Relaxed point defects in PbSr2O4 (Pbam)

Each is one defect in a periodic cell, named by the atoms that it adds and removes. Nearby atoms may have rearranged, and its site needn't be the most stable one. Unless it was free, the lattice is the bulk crystal's, which may come from another functional.

O in place of one Pb atom (O49Pb11Sr24, charge +3, atomic moments summing to 2.5 μB), loosely relaxed in r2SCAN:
84
Lattice="6.1681 -10.1309 0 6.1681 10.1309 0 6.1681 0 10.5372" pbc="T T T"
O 3.865 -3.096 0.001
O 10.083 -3.112 0.009
O 6.938 -2.005 0.017
Pb 6.19 -0.006 0.004
O 2.232 3.09 0.004
O 5.342 -8.598 0.063
O 11.87 0.228 0.369
O 11.043 -0.324 1.298
O 4.477 -5.653 1.745
Sr 5.679 -3.296 1.745
Sr 8.722 -1.896 1.722
O 4.802 -0.469 1.715
O 7.617 0.474 1.74
Sr 3.682 1.942 1.738
Sr 6.649 3.287 1.75
O 7.868 5.584 1.745
Sr 5.731 6.845 1.746
Sr 6.663 -6.923 1.789
O 7.869 -4.576 1.768
Sr 2.676 -1.746 1.791
Sr 9.615 1.924 1.824
O 4.456 4.536 1.767
O 7.803 -9.373 2.338
Pb 6.188 -0.005 3.438
O 8.397 -7.062 3.505
Pb 9.255 -5.037 3.506
O 10.09 -3.058 3.46
O 6.971 -1.978 3.475
O 13.104 -1.88 3.462
O 11.474 1.883 3.499
O 5.412 1.967 3.504
O 8.416 3.14 3.547
Pb 9.245 5.08 3.516
O 10.049 7.029 3.494
Pb 12.437 0.061 3.826
Sr 9.72 -8.313 5.218
O 10.617 -5.583 5.219
O 7.873 -4.569 5.223
Sr 5.709 -3.243 5.236
Sr 8.792 -1.851 5.234
O 4.762 -0.534 5.162
O 7.589 0.5 5.181
Sr 11.867 -3.235 5.264
O 10.942 -0.516 5.335
Sr 9.693 1.837 5.323
Sr 6.613 3.263 5.263
Sr 12.783 3.262 5.303
O 10.628 4.55 5.282
O 7.867 5.605 5.283
Sr 8.79 8.275 5.3
O 13.767 0.512 5.458
Pb 6.165 -0.013 6.793
O 8.446 -7.022 7.012
Pb 9.266 -5.083 7.028
O 10.071 -3.142 7.012
O 13.1 -1.981 7.034
O 6.98 -1.938 6.986
O 5.351 1.911 7.013
O 11.553 1.962 7.04
O 8.415 3.096 7.048
Pb 9.248 5.066 7.02
O 10.073 7.036 7.023
Pb 12.324 -0.012 7.154
O 7.698 0.637 8.421
O 10.802 9.467 8.415
Sr 8.824 -1.81 8.711
Sr 15.821 1.789 8.705
Sr 11.869 6.911 8.749
Sr 12.822 -6.946 8.752
O 10.666 -5.654 8.804
O 14.028 -4.574 8.783
Sr 11.845 -3.296 8.791
Sr 14.849 -1.947 8.793
O 10.928 -0.486 8.833
O 13.753 0.465 8.826
Sr 9.83 1.924 8.813
Sr 12.825 3.284 8.788
O 10.632 4.551 8.787
O 14.04 5.599 8.775
Pb 9.256 -5.059 10.526
O 11.613 1.989 10.534
O 14.653 3.096 10.518
Pb 9.244 5.059 10.527
O 13.277 8.058 10.528

O in place of one Pb atom (O49Pb11Sr24, charge +1, atomic moments summing to 2.5 μB), loosely relaxed in r2SCAN:
84
Lattice="6.1681 -10.1309 0 6.1681 10.1309 0 6.1681 0 10.5372" pbc="T T T"
O 10.077 -3.101 0.002
O 6.943 -1.997 0.01
Pb 6.177 -0.008 0.012
O 5.384 1.961 0.002
O 2.249 3.082 0.01
O 5.31 -8.584 0.107
O 11.884 0.257 0.48
O 10.977 -0.312 1.362
O 4.48 -5.648 1.74
O 7.862 -4.556 1.741
Sr 5.676 -3.281 1.745
Sr 8.726 -1.875 1.718
O 4.796 -0.498 1.732
O 7.6 0.484 1.742
Sr 6.611 3.254 1.747
O 7.857 5.56 1.74
Sr 5.723 6.845 1.75
Sr 6.681 -6.963 1.798
Sr 2.621 -1.735 1.765
Sr 3.591 1.875 1.773
Sr 9.612 1.926 1.839
O 4.467 4.552 1.753
O 7.735 -9.549 2.162
O 8.424 -6.981 3.537
Pb 9.241 -5.032 3.515
O 10.073 -3.062 3.464
O 6.983 -1.983 3.471
O 13.111 -1.952 3.505
Pb 6.177 -0.009 3.467
O 11.492 1.917 3.512
O 5.383 1.969 3.501
O 8.407 3.153 3.544
Pb 9.244 5.094 3.516
O 10.05 7.044 3.488
Pb 12.519 0.07 3.709
O 7.617 0.509 5.122
Sr 9.741 -8.293 5.247
Sr 5.716 -3.212 5.245
Sr 8.802 -1.84 5.244
O 4.821 -0.511 5.23
O 10.635 -5.545 5.253
O 7.869 -4.533 5.266
Sr 11.871 -3.219 5.267
O 10.993 -0.503 5.273
Sr 9.711 1.839 5.302
Sr 6.608 3.285 5.258
Sr 12.793 3.278 5.294
O 10.643 4.572 5.262
O 7.866 5.62 5.261
Sr 8.81 8.3 5.287
O 13.792 0.52 5.424
Pb 6.305 0.038 6.9
O 8.439 -7.015 7.027
Pb 9.256 -5.062 7.027
O 10.07 -3.114 7.036
O 6.997 -1.98 6.964
O 13.123 -1.983 7.032
O 5.35 1.953 7.001
O 11.546 1.956 7.032
O 8.427 3.144 7.01
Pb 9.245 5.08 7.016
O 10.055 7.035 7.018
Pb 12.337 -0.015 7.105
O 7.727 0.556 8.408
O 10.815 9.494 8.429
Sr 8.777 -1.744 8.743
Sr 15.842 1.79 8.714
Sr 11.87 6.917 8.732
Sr 12.849 -7.035 8.761
O 10.664 -5.668 8.819
O 14.028 -4.569 8.791
Sr 11.838 -3.304 8.792
Sr 14.863 -1.931 8.793
O 10.962 -0.507 8.812
O 13.747 0.476 8.813
Sr 9.75 1.852 8.778
Sr 12.794 3.248 8.794
O 10.64 4.562 8.783
O 14.026 5.565 8.782
Pb 9.247 -5.064 10.526
O 10.038 -3.104 10.534
O 14.634 3.086 10.524
Pb 9.247 5.056 10.532
O 13.251 7.983 10.526

O in place of one Pb atom (O49Pb11Sr24, charge -1, atomic moments summing to 0.8 μB), loosely relaxed in r2SCAN:
84
Lattice="6.1681 -10.1309 0 6.1681 10.1309 0 6.1681 0 10.5372" pbc="T T T"
Pb 6.156 -0.001 0.004
O 5.368 1.982 0.005
O 2.264 3.119 0.016
O 8.516 3.057 0.012
O 5.64 -8.464 0.195
O 6.608 -9.522 0.333
O 7.333 -9.388 1.579
O 4.491 -5.588 1.738
Sr 5.684 -3.236 1.743
Sr 2.597 -1.839 1.72
O 4.712 -0.475 1.725
O 7.508 0.514 1.728
Sr 3.584 1.893 1.727
Sr 6.661 3.247 1.746
O 4.47 4.539 1.741
Sr 5.68 6.983 1.746
Sr 6.64 -6.811 1.832
O 7.866 -4.553 1.77
Sr 8.734 -1.89 1.782
Sr 9.725 1.73 1.81
O 7.859 5.576 1.751
O 10.588 -0.523 2.33
O 8.446 -7.057 3.514
Pb 9.272 -5.095 3.532
O 10.074 -3.16 3.546
O 6.946 -1.984 3.489
O 13.171 -1.885 3.499
Pb 6.149 0.005 3.487
O 5.34 1.994 3.471
O 8.455 3.086 3.5
Pb 9.259 5.051 3.507
O 10.048 7.016 3.484
Pb 12.149 -0.027 3.649
O 11.527 2.01 3.576
O 4.763 -0.497 5.139
Sr 5.713 -3.261 5.243
Sr 8.78 -1.819 5.249
O 7.528 0.517 5.156
Sr 6.625 3.22 5.244
O 10.653 4.542 5.24
O 7.847 5.571 5.228
Sr 9.732 -8.328 5.278
O 10.652 -5.602 5.28
O 7.865 -4.609 5.27
Sr 11.886 -3.252 5.273
O 13.681 0.518 5.264
Sr 9.674 1.806 5.315
Sr 12.808 3.214 5.31
Sr 8.815 8.329 5.27
O 10.913 -0.52 5.445
O 6.979 -2.02 6.949
Pb 9.273 -5.105 7.04
O 10.079 -3.149 7.026
O 13.15 -1.969 7.021
Pb 6.162 -0.012 6.986
O 5.364 2.009 6.984
O 11.545 1.974 7.047
O 8.448 3.147 7.004
Pb 9.257 5.069 7.004
O 10.051 6.991 6.982
O 8.472 -7.073 7.057
Pb 12.351 0.003 7.085
O 16.856 -0.525 8.273
O 7.81 0.547 8.275
Sr 8.756 -1.742 8.729
Sr 12.861 -7.032 8.76
O 10.692 -5.647 8.825
O 14.022 -4.589 8.78
Sr 11.868 -3.269 8.784
Sr 14.94 -1.854 8.759
O 10.967 -0.503 8.817
O 13.725 0.524 8.805
Sr 15.949 1.718 8.775
Sr 9.752 1.852 8.761
Sr 12.832 3.232 8.804
O 10.653 4.564 8.784
O 14.038 5.532 8.774
Sr 11.864 6.986 8.751
Pb 9.261 -5.082 10.525
O 10.068 -3.119 10.523
O 16.229 -3.088 10.536
O 13.117 -1.968 10.534
Pb 9.263 5.077 10.518
O 13.248 8 10.518

Sr in place of one O atom (O47Pb12Sr25, charge +2), loosely relaxed in r2SCAN:
84
Lattice="6.1681 -10.1309 0 6.1681 10.1309 0 6.1681 0 10.5372" pbc="T T T"
O 10.146 -3.06 0.023
O 6.934 -1.961 0.03
Pb 10.972 -0.579 0.004
Pb 6.152 0.014 0.041
O 8.528 3.08 0.014
Pb 3.111 5.059 0.002
O 5.546 -8.457 0.095
O 2.249 2.984 0.065
O 6.799 8.531 0.11
Sr 1.468 0.661 0.163
O 7.9 -4.542 1.748
O 4.58 -0.387 1.722
Sr 6.568 -6.71 1.812
O 4.479 -5.541 1.76
Sr 5.703 -3.237 1.752
Sr 2.647 -2.06 1.797
Sr 8.69 -1.921 1.839
O 7.506 0.506 1.775
Sr 9.741 1.794 1.824
Sr 3.836 2.099 1.828
Sr 6.765 3.273 1.755
O 4.505 4.55 1.753
O 7.891 5.61 1.76
Sr 5.714 6.86 1.848
O 10.725 -0.562 2.363
O 8.433 -7.067 3.47
O 6.923 -1.982 3.502
O 13.224 -1.868 3.515
Pb 6.157 0.011 3.507
O 5.443 2.03 3.543
O 11.625 1.967 3.514
O 8.496 3.106 3.52
O 10.093 7.009 3.536
Pb 9.263 -5.093 3.567
O 10.097 -3.166 3.555
Pb 9.291 5.056 3.558
Pb 12.157 -0.066 3.855
Sr 8.789 -1.833 5.248
O 4.796 -0.474 5.165
O 7.587 0.506 5.183
Sr 9.755 -8.313 5.296
O 10.651 -5.606 5.283
O 7.875 -4.582 5.27
Sr 5.734 -3.252 5.266
Sr 11.904 -3.27 5.315
O 13.708 0.507 5.336
Sr 9.703 1.835 5.31
Sr 12.837 3.229 5.299
Sr 6.653 3.257 5.263
O 10.676 4.529 5.264
O 7.879 5.593 5.253
Sr 8.852 8.34 5.318
O 10.893 -0.514 5.522
Pb 6.242 0.019 6.931
O 8.48 -7.03 7.044
Pb 9.276 -5.079 7.028
O 10.09 -3.135 7.029
O 7.013 -1.988 6.993
O 13.135 -1.973 7.033
O 5.412 1.998 7.005
O 11.601 1.99 7.021
O 8.458 3.157 7.021
Pb 9.276 5.071 7.002
O 10.091 6.978 7.03
Pb 12.372 0.012 7.166
O 10.773 9.565 8.257
O 7.818 0.551 8.445
Sr 12.807 -6.885 8.735
Sr 14.873 -1.917 8.746
Sr 8.809 -1.835 8.703
Sr 15.931 1.821 8.74
Sr 9.873 1.951 8.69
Sr 11.913 6.87 8.723
O 10.678 -5.598 8.802
O 14.053 -4.571 8.841
Sr 11.866 -3.255 8.808
O 13.746 0.509 8.835
Sr 12.876 3.253 8.804
O 10.653 4.546 8.818
O 14.052 5.588 8.805
O 10.946 -0.478 8.855
Pb 9.286 -5.086 10.521
O 10.049 -3.112 10.521
O 11.602 2.02 10.534

Sr in place of one O atom (O47Pb12Sr25, charge +4), loosely relaxed in r2SCAN:
84
Lattice="6.1681 -10.1309 0 6.1681 10.1309 0 6.1681 0 10.5372" pbc="T T T"
O 5.353 -8.204 0.041
Pb 9.249 -5.063 0.007
O 10.098 -3.08 0
O 6.933 -1.935 0.02
Pb 6.232 0.049 0.029
O 8.451 3.088 0.004
O 2.301 2.929 0.065
O 7.231 8.493 0.157
O 7.885 -4.553 1.723
O 4.572 -0.389 1.75
Sr 6.586 -6.786 1.75
O 4.471 -5.577 1.76
Sr 5.742 -3.264 1.756
Sr 8.776 -1.826 1.754
O 11.017 -0.525 1.756
O 7.531 0.518 1.768
Sr 9.705 1.814 1.766
Sr 6.736 3.288 1.764
O 4.499 4.607 1.761
O 7.884 5.581 1.776
Sr 5.69 6.92 1.755
Sr 2.658 -2.22 1.935
Sr 3.803 2.27 1.934
O 8.384 -6.991 3.505
O 10.078 -3.069 3.497
O 6.945 -1.957 3.477
O 13.152 -1.888 3.502
Pb 6.142 -0.008 3.522
O 11.563 1.906 3.462
O 8.456 3.084 3.519
Pb 9.214 -5.002 3.557
O 5.445 1.976 3.581
Pb 9.303 5.002 3.57
O 10.139 6.938 3.606
Pb 12.179 -0.067 3.723
O 10.615 -5.6 5.224
Sr 8.747 -1.854 5.248
O 4.757 -0.507 5.246
O 7.859 5.619 5.24
Sr 9.688 -8.327 5.279
O 7.868 -4.533 5.279
Sr 5.713 -3.263 5.292
Sr 11.873 -3.269 5.27
O 10.859 -0.528 5.343
O 7.567 0.48 5.251
O 13.671 0.486 5.28
Sr 9.669 1.824 5.266
Sr 12.789 3.237 5.27
Sr 6.599 3.269 5.274
O 10.631 4.504 5.322
Sr 8.795 8.313 5.32
Pb 6.18 0.015 6.926
O 8.427 -7.043 7.017
Pb 9.283 -5.126 6.996
O 10.109 -3.183 6.986
O 6.916 -1.955 7.035
O 5.333 1.936 7.032
O 11.571 1.955 6.98
O 8.382 3.169 6.977
Pb 9.194 5.119 6.98
O 13.087 -1.95 7.056
Pb 12.302 -0.003 7.097
O 10.045 7.029 7.054
Sr 8.729 -2.131 8.62
Sr 9.842 2.203 8.584
O 17.01 -0.566 8.705
Sr 12.793 -6.948 8.789
O 10.639 -5.622 8.787
O 14.034 -4.604 8.846
Sr 11.88 -3.299 8.801
Sr 14.891 -1.862 8.799
O 7.48 0.53 8.796
O 13.691 0.52 8.8
Sr 15.848 1.843 8.752
Sr 12.853 3.266 8.789
O 10.628 4.561 8.789
O 14.031 5.587 8.787
Sr 11.81 6.842 8.755
O 10.785 -0.414 8.867
Pb 18.206 -0.079 10.356
Pb 9.286 -5.1 10.531
O 10.058 -3.109 10.527
Sr 9.142 0.159 10.511
O 11.475 1.959 10.526

Sr in place of one O atom (O47Pb12Sr25, charge +3, atomic moments summing to 0.8 μB), loosely relaxed in r2SCAN:
84
Lattice="6.1681 -10.1309 0 6.1681 10.1309 0 6.1681 0 10.5372" pbc="T T T"
O 10.18 -2.966 0.025
O 6.923 -1.958 0.032
Pb 11.103 -0.62 0.014
Pb 6.143 0.016 0.039
O 8.525 3.08 0.014
Pb 3.111 5.077 0.004
O 5.548 -8.535 0.104
O 2.235 2.996 0.066
O 6.871 8.516 0.115
Sr 1.543 0.673 0.159
O 7.908 -4.529 1.731
O 4.573 -0.381 1.733
O 4.499 4.567 1.732
Sr 6.572 -6.708 1.811
O 4.48 -5.554 1.761
Sr 5.698 -3.24 1.754
Sr 2.659 -2.068 1.8
Sr 8.667 -1.925 1.836
O 7.51 0.503 1.771
Sr 9.723 1.809 1.812
Sr 3.842 2.116 1.833
Sr 6.765 3.266 1.754
O 7.895 5.601 1.765
Sr 5.721 6.826 1.852
O 10.737 -0.574 2.215
O 8.425 -7.049 3.465
O 10.091 -3.151 3.548
O 6.909 -1.976 3.51
O 13.198 -1.857 3.492
Pb 6.148 0.013 3.51
O 11.613 1.934 3.494
O 8.491 3.103 3.524
O 10.09 7.003 3.542
Pb 9.256 -5.078 3.575
O 5.44 2.026 3.552
Pb 9.289 5.049 3.558
Pb 12.176 -0.062 3.835
O 4.797 -0.476 5.22
O 7.592 0.505 5.176
Sr 9.748 -8.307 5.291
O 10.646 -5.607 5.276
O 7.87 -4.575 5.273
Sr 5.722 -3.25 5.269
Sr 11.892 -3.269 5.317
Sr 8.773 -1.845 5.259
O 13.71 0.507 5.327
Sr 9.696 1.842 5.313
Sr 12.832 3.229 5.297
Sr 6.648 3.258 5.267
O 10.671 4.526 5.273
O 7.874 5.601 5.253
Sr 8.84 8.33 5.309
O 10.886 -0.516 5.459
Pb 6.268 0.032 6.925
O 8.477 -7.032 7.04
Pb 9.277 -5.082 7.032
O 10.084 -3.137 7.028
O 6.985 -1.972 7.016
O 13.124 -1.968 7.023
O 5.402 1.967 7.024
O 11.6 1.982 7.013
O 8.45 3.17 7.03
Pb 9.266 5.082 6.995
O 10.083 6.99 7.038
Pb 12.367 0.01 7.156
O 7.817 0.554 8.446
O 10.766 9.557 8.391
Sr 12.81 -6.885 8.735
Sr 8.815 -1.845 8.707
Sr 9.878 1.966 8.684
Sr 11.915 6.834 8.719
O 10.68 -5.61 8.806
Sr 11.86 -3.258 8.807
Sr 14.846 -1.924 8.756
O 10.94 -0.473 8.844
O 13.747 0.505 8.835
Sr 15.918 1.831 8.75
Sr 12.876 3.248 8.804
O 10.646 4.562 8.84
O 14.056 5.58 8.803
O 14.063 -4.555 8.86
Pb 9.286 -5.087 10.523
O 10.053 -3.116 10.521
O 11.594 2.019 10.531

Sr in place of one Pb atom (O48Pb11Sr25, charge -2), loosely relaxed in r2SCAN:
84
Lattice="6.1681 -10.1309 0 6.1681 10.1309 0 6.1681 0 10.5372" pbc="T T T"
Sr 6.598 -6.9 1.746
O 7.86 -4.56 1.743
O 4.795 -0.531 1.741
O 7.545 0.53 1.739
O 4.481 4.557 1.742
Sr 5.744 6.896 1.746
O 4.472 -5.533 1.798
Sr 5.712 -3.225 1.758
Sr 2.598 -1.846 1.752
Sr 8.807 -1.824 1.769
Sr 3.536 1.823 1.769
Sr 9.743 1.845 1.752
Sr 6.63 3.219 1.759
O 7.869 5.528 1.797
O 10.82 -0.489 1.995
O 1.519 0.489 1.996
O 8.446 -7.008 3.522
Pb 9.255 -5.067 3.509
O 10.062 -3.127 3.522
O 6.996 -1.969 3.502
O 13.15 -1.997 3.55
Pb 6.171 -0.002 3.5
Pb 12.338 -0.004 3.518
O 5.345 1.965 3.503
O 8.439 3.099 3.524
Pb 9.254 5.064 3.525
O 10.071 7.029 3.523
O 11.528 1.992 3.551
O 4.784 -0.515 5.207
O 7.557 0.512 5.205
Sr 9.712 -8.319 5.266
O 10.655 -5.575 5.258
O 7.854 -4.559 5.257
Sr 5.711 -3.232 5.262
Sr 11.879 -3.231 5.267
Sr 8.796 -1.814 5.266
O 10.952 -0.514 5.325
O 13.724 0.511 5.324
Sr 9.712 1.813 5.265
Sr 6.629 3.228 5.262
Sr 12.798 3.229 5.269
O 10.656 4.556 5.273
O 7.852 5.572 5.274
Sr 8.796 8.314 5.263
O 8.438 -7.034 7.008
Pb 9.253 -5.069 7.007
O 10.069 -3.103 7.006
O 6.982 -1.997 6.979
O 13.163 -1.967 7.028
Pb 6.172 -0.002 7.012
Pb 12.337 0.001 7.031
O 5.358 1.992 6.981
O 11.512 1.967 7.029
O 8.446 3.124 7.009
Pb 9.254 5.064 7.019
O 10.062 7.005 7.008
O 16.991 -0.495 8.534
O 7.688 0.487 8.535
O 10.639 -5.531 8.735
O 14.037 5.531 8.734
Sr 12.765 -6.9 8.785
O 14.028 -4.559 8.787
Sr 11.879 -3.224 8.772
Sr 8.765 -1.847 8.779
Sr 14.974 -1.826 8.762
O 10.965 -0.533 8.791
O 13.713 0.527 8.792
Sr 9.702 1.822 8.762
Sr 15.911 1.843 8.78
Sr 12.796 3.224 8.772
O 10.647 4.559 8.788
Sr 11.91 6.9 8.784
O 11.418 -7.927 10.534
Pb 9.254 -5.067 10.534
O 10.112 -3.134 10.534
O 16.242 -3.098 10.534
O 13.166 -1.957 10.534
Sr 6.17 -0.001 10.534
Pb 12.337 0 10.535
O 11.511 1.957 10.533
O 8.434 3.094 10.534
O 14.564 3.131 10.533
Pb 9.254 5.063 10.534
O 13.259 7.924 10.535

Sr in place of one Pb atom (O48Pb11Sr25, charge -1, atomic moments summing to 0.8 μB), relaxed in r2SCAN:
84
Lattice="6.1681 -10.1309 0 6.1681 10.1309 0 6.1681 0 10.5372" pbc="T T T"
O 7.864 -4.56 1.749
Sr 5.715 -3.226 1.748
O 4.799 -0.529 1.743
O 7.541 0.527 1.742
Sr 6.627 3.222 1.748
O 4.476 4.556 1.748
Sr 6.633 -6.886 1.789
O 4.479 -5.566 1.763
Sr 2.634 -1.822 1.793
Sr 8.802 -1.827 1.766
Sr 3.539 1.825 1.767
Sr 9.707 1.82 1.791
O 7.862 5.562 1.764
Sr 5.708 6.882 1.789
O 10.832 -0.49 1.972
O 1.508 0.488 1.971
O 8.444 -7.008 3.528
Pb 9.254 -5.068 3.52
O 10.064 -3.127 3.527
O 6.994 -1.969 3.498
O 13.151 -1.993 3.544
Pb 6.17 -0.003 3.502
Pb 12.339 -0.002 3.523
O 5.347 1.964 3.498
O 11.526 1.99 3.544
O 8.434 3.111 3.514
Pb 9.255 5.066 3.517
O 10.076 7.019 3.513
O 4.784 -0.516 5.211
O 7.557 0.514 5.21
Sr 9.713 -8.317 5.26
O 10.65 -5.576 5.27
O 7.858 -4.558 5.271
Sr 5.714 -3.231 5.253
Sr 11.883 -3.231 5.278
Sr 8.795 -1.816 5.26
O 10.952 -0.516 5.32
O 13.723 0.513 5.32
Sr 9.713 1.814 5.271
Sr 6.625 3.227 5.253
Sr 12.793 3.227 5.278
O 10.651 4.555 5.26
O 7.858 5.572 5.26
Sr 8.795 8.313 5.271
O 8.432 -7.023 7.017
Pb 9.254 -5.069 7.015
O 10.075 -3.114 7.017
O 6.983 -1.993 6.986
O 13.161 -1.967 7.033
Pb 6.17 -0.001 7.007
Pb 12.337 0 7.029
O 5.357 1.99 6.987
O 11.514 1.966 7.033
O 8.445 3.124 7.003
Pb 9.255 5.065 7.009
O 10.064 7.005 7.003
O 17.001 -0.491 8.559
O 7.676 0.488 8.558
Sr 12.8 -6.886 8.742
Sr 8.802 -1.823 8.739
Sr 15.875 1.82 8.739
Sr 11.875 6.883 8.741
O 10.646 -5.566 8.769
O 14.033 -4.56 8.782
Sr 11.882 -3.226 8.783
Sr 14.97 -1.828 8.764
O 10.967 -0.53 8.788
O 13.71 0.526 8.789
Sr 9.707 1.824 8.764
Sr 12.794 3.224 8.782
O 10.643 4.557 8.783
O 14.031 5.563 8.767
O 11.433 -7.986 10.534
Pb 9.254 -5.067 10.534
O 10.078 -3.116 10.534
O 16.26 -3.1 10.534
O 13.165 -1.958 10.534
Sr 6.17 -0.001 10.534
Pb 12.338 -0.002 10.534
O 11.512 1.954 10.534
O 8.418 3.097 10.533
O 14.598 3.113 10.533
Pb 9.254 5.065 10.534
O 13.244 7.984 10.534

Pb in place of one O atom (O47Pb13Sr24, charge +2), loosely relaxed in r2SCAN:
84
Lattice="6.1681 -10.1309 0 6.1681 10.1309 0 6.1681 0 10.5372" pbc="T T T"
O 5.598 -8.432 0.038
O 10.158 -3.025 0.003
O 6.961 -1.959 0.013
Pb 6.19 0.019 0.031
O 2.226 3.05 0.023
O 8.538 3.092 0.004
O 6.709 8.53 0.023
Pb 1.337 0.65 0.173
O 4.49 -5.532 1.742
O 7.909 -4.518 1.74
Sr 5.698 -3.203 1.746
Sr 6.745 3.275 1.742
O 4.494 4.554 1.724
O 7.89 5.632 1.741
Sr 6.602 -6.702 1.811
Sr 2.659 -1.941 1.772
Sr 8.688 -1.924 1.849
O 4.729 -0.452 1.758
O 7.557 0.519 1.768
Sr 9.751 1.819 1.816
Sr 3.78 2.027 1.784
Sr 5.729 6.87 1.835
O 10.746 -0.553 2.335
O 8.449 -7.042 3.469
O 10.114 -3.16 3.545
O 6.951 -1.97 3.522
O 13.226 -1.865 3.502
Pb 6.182 0.024 3.492
O 5.431 2.03 3.514
O 11.628 1.978 3.506
O 8.497 3.125 3.502
Pb 9.288 5.082 3.53
O 10.083 7.038 3.511
Pb 9.283 -5.086 3.554
Pb 12.177 -0.052 3.825
O 4.794 -0.465 5.146
Sr 5.737 -3.242 5.248
Sr 8.808 -1.82 5.249
O 7.588 0.529 5.22
Sr 6.66 3.254 5.245
O 10.679 4.541 5.239
O 7.881 5.593 5.243
Sr 9.754 -8.291 5.27
O 10.662 -5.596 5.284
O 7.883 -4.567 5.265
Sr 11.909 -3.263 5.307
O 13.716 0.525 5.32
Sr 9.724 1.859 5.293
Sr 12.841 3.243 5.293
Sr 8.85 8.347 5.298
O 10.9 -0.489 5.494
Pb 6.185 0.017 6.904
O 8.481 -7.014 7.036
Pb 9.277 -5.059 7.022
O 10.085 -3.112 7.03
O 13.124 -1.959 7.006
O 7.025 -1.945 6.995
O 5.415 2.002 6.998
O 11.593 2.007 7.026
O 8.467 3.15 7.017
Pb 9.288 5.07 6.981
O 10.097 6.981 7.004
Pb 12.365 0.027 7.143
O 10.743 9.568 8.231
O 7.75 0.591 8.588
Sr 12.812 -6.842 8.711
Sr 14.846 -1.934 8.703
Sr 8.81 -1.801 8.723
Sr 15.923 1.84 8.719
Sr 9.861 1.941 8.727
Sr 11.913 6.868 8.694
O 10.676 -5.576 8.798
O 14.067 -4.539 8.811
Sr 11.857 -3.231 8.802
O 10.963 -0.479 8.838
O 13.753 0.518 8.813
Sr 12.871 3.264 8.8
O 10.653 4.56 8.813
O 14.051 5.603 8.797
Pb 9.282 -5.064 10.52
O 10.037 -3.083 10.521
Pb 17.041 -0.616 10.513
O 11.609 2.013 10.535
Pb 9.282 5.087 10.528

Pb in place of one O atom (O47Pb13Sr24, charge +4), loosely relaxed in r2SCAN:
84
Lattice="6.1681 -10.1309 0 6.1681 10.1309 0 6.1681 0 10.5372" pbc="T T T"
O 10.233 -2.807 0.005
O 6.946 -1.95 0.013
Pb 6.171 0.023 0.032
O 2.165 3.009 0.027
O 8.532 3.096 0.007
O 6.879 8.412 0.029
O 5.557 -8.639 0.056
Pb 1.473 0.744 0.163
O 4.488 -5.548 1.744
O 7.925 -4.502 1.686
Sr 5.685 -3.202 1.747
Sr 6.748 3.262 1.74
O 4.468 4.578 1.668
Sr 6.593 -6.681 1.821
Sr 2.68 -1.949 1.768
Sr 8.65 -1.917 1.839
O 4.723 -0.439 1.781
O 7.562 0.518 1.763
Sr 9.709 1.844 1.797
Sr 3.811 2.059 1.814
O 7.899 5.606 1.751
Sr 5.746 6.78 1.849
O 10.743 -0.552 2.017
O 13.169 -1.839 3.444
O 8.434 -7.004 3.459
O 10.1 -3.132 3.522
O 6.932 -1.965 3.536
Pb 6.176 0.022 3.504
O 11.607 1.922 3.458
O 5.436 2.02 3.541
O 8.489 3.123 3.514
Pb 9.282 5.077 3.527
O 10.073 7.032 3.519
Pb 9.263 -5.052 3.575
Pb 12.216 -0.034 3.786
O 4.791 -0.475 5.246
O 7.592 0.523 5.224
Sr 6.652 3.268 5.248
O 7.871 5.618 5.245
Sr 9.74 -8.291 5.268
O 10.651 -5.591 5.267
O 7.871 -4.546 5.268
Sr 11.88 -3.254 5.304
Sr 5.712 -3.232 5.254
Sr 8.778 -1.84 5.27
O 13.719 0.52 5.3
Sr 9.705 1.862 5.294
Sr 12.83 3.251 5.291
O 10.669 4.546 5.256
Sr 8.824 8.33 5.28
O 10.893 -0.501 5.375
Pb 6.222 0.039 6.909
O 8.474 -7.019 7.02
Pb 9.273 -5.068 7.03
O 10.073 -3.118 7.029
O 13.11 -1.952 6.992
O 5.397 1.957 7.032
O 11.591 1.992 6.998
O 8.455 3.181 7.029
Pb 9.267 5.097 6.964
O 10.086 7.005 7.031
O 6.968 -1.914 7.05
Pb 12.363 0.025 7.127
O 16.887 -0.526 8.535
O 7.76 0.609 8.594
Sr 12.808 -6.833 8.699
Sr 14.815 -1.919 8.719
Sr 8.826 -1.811 8.731
Sr 15.895 1.867 8.739
Sr 9.885 1.968 8.701
Sr 11.934 6.777 8.688
O 10.679 -5.596 8.801
Sr 11.847 -3.234 8.802
O 10.958 -0.467 8.814
O 13.75 0.525 8.816
Sr 12.877 3.242 8.801
O 14.059 5.572 8.79
O 14.083 -4.522 8.865
O 10.629 4.578 8.873
Pb 9.282 -5.06 10.521
O 10.046 -3.087 10.521
Pb 17.356 -0.73 10.525
O 11.592 2.013 10.534
Pb 9.261 5.085 10.53
